Orthorhombic YScPd from first principles

The starting structure is a guess, made by putting other elements into another crystal's structure, and relaxing or resizing it with learned potentials.

How was it computed?
Our DFT code relaxed the cell in r2SCAN, with our DFT code's soft PAW datasets, plane waves to 500 eV, Gaussian smearing of 0.1 eV. That geometry also served for the hybrid HSE06 (our DFT code). A copy was also relaxed with PBEsol (our DFT code) and the machine-learned potential MACE-MPA-0.

Computing times, on virtual CPUs of a shared AMD EPYC server
Method | k-points | One run
r2SCAN (our DFT code) | 5×7×4 | 82 s on 1 CPU
r2SCAN (VASP) | 5×7×4 | not given
PBEsol (our DFT code) | 5×7×4 | 62 s on 1 CPU
MS1 (VASP) | 5×7×4 | not given
r2SCAN (our DFT code, second run) | 5×7×4 | 56 s on 1 CPU
HSE06 (our DFT code) | 5×7×4 | 85 s on 8 CPUs
MACE-MPA-0 | n/a | under 1 s on 1 CPU
One run is the wall time to compute the 12-atom cell from scratch, at fixed geometry with those k-points, plus any analysis of its bands, orbitals and charges, which differs between methods.

HSE06 tends to make a metal's bands too wide and its moments too large, so a GGA is often nearer to measurement. The density of states is a broadened average over interpolated bands, and can be 20% or more from the value at the Fermi level itself.

Where are the atoms?
The crystal is orthorhombic, Pnma (No. 62), with a = 6.952 Å, b = 4.697 Å, c = 8.412 Å. Its sites are Sc 4c (0.139, 1/4, 0.424); Y 4c (0.020, 1/4, 0.824); Pd 4c (0.256, 1/4, 0.097).

What does the calculation predict?
Property | r2SCAN | HSE06 | PBEsol | MACE-MPA-0
Formation energy (eV/atom) | −0.683 | n/a | −0.647 | −0.660
Volume per atom (Å³) | 22.89 | n/a | 22.06 | 23.23
Bulk modulus (GPa) | n/a | n/a | 80 | 69
Density of states within 0.4 eV of E_F (states/eV per atom) | 1.03 | 0.87 | 1.07 | n/a
Shear modulus (GPa) | n/a | n/a | 23 | 22
Debye temperature from elasticity (K) | n/a | n/a | 235 | 228
Highest phonon at Γ (cm⁻¹) | n/a | n/a | 229 | 188

It has no band gap in r2SCAN. It has none in HSE06 either.

What is known of its stability?
At 0 K, PBEsol finds no imaginary vibration at the zone centre.